Relaxed structures: Fm-3m NiSi2(111) on R-3m PtTe(0001)

1 cell of NiSi2(111) on 1 of PtTe(0001), with [1-10] along [1-210]; the film is strained by +4.2% and +4.2% in the plane and −2.5% along its normal. The learned potential PET-MAD placed the film on the substrate, for up to three pairs of terminations. DFT then relaxed up to 6 Å on each side of the interface, with the rest of the substrate held and the rest of the film rigid, and the same atoms of each slab alone.

The interface (4 Ni, 4 Pt, 8 Si and 4 Te atoms), relaxed in r2SCAN+rVV10:
20
Lattice="3.96 0 0 -1.98 3.4294 0 0 0 38.4" pbc="T T F"
Te 1.974 3.427 7.409
Pt -0.005 2.284 8.643
Pt 1.976 1.142 10.131
Te 3.956 0 11.384
Te 0.004 2.282 14.122
Pt 1.982 1.14 15.367
Pt -1.973 3.424 16.852
Te 0.01 2.279 18.042
Si 0.01 2.27 20.65
Ni 1.989 1.127 21.355
Si -1.968 3.412 21.928
Si 1.987 1.128 23.613
Ni -1.967 3.411 24.307
Si 0.016 2.266 25.002
Si -1.959 3.406 26.633
Ni 0.021 2.263 27.318
Si 2 1.12 28.041
Si 0.019 2.267 29.674
Ni 1.999 1.124 30.32
Si -1.961 3.409 31.027

The strained slab of Fm-3m NiSi2(111) alone (4 Ni and 8 Si atoms), relaxed in r2SCAN+rVV10:
12
Lattice="3.96 0 0 -1.98 3.4294 0 0 0 24" pbc="T T F"
Si -0.012 2.283 6.802
Ni 1.969 1.139 7.483
Si 1.97 3.425 8.116
Si 1.978 1.134 9.757
Ni 1.985 3.416 10.471
Si 0.007 2.272 11.194
Si -1.962 3.41 12.81
Ni 0.017 2.267 13.494
Si 1.997 1.123 14.218
Si 0.015 2.271 15.851
Ni 1.995 1.128 16.496
Si -1.965 3.413 17.203
